Relaxed crystal structures

NaSbO3 (C2/m), relaxed in optB86b-vdW:
{"group": "C2/m", "cell": {"a": 5.473, "b": 9.156, "c": 6.235, "beta": 117.4}, "sites": [["Na", "4i", 0.1895, 0, 0.3825], ["Sb", "4g", 0, 0.3299, 0], ["O", "4i", 0.2819, 0, 0.7906], ["O", "8j", 0.2015, 0.3124, 0.7984]]}

RbSbO3 (R-3), relaxed in optB86b-vdW:
{"group": "R-3", "cell": {"a": 5.481, "c": 19.333}, "sites": [["Rb", "6c", 0, 0, 0.3604], ["Sb", "6c", 0, 0, 0.1647], ["O", "18f", 0.3297, 0.0691, 0.2268]]}
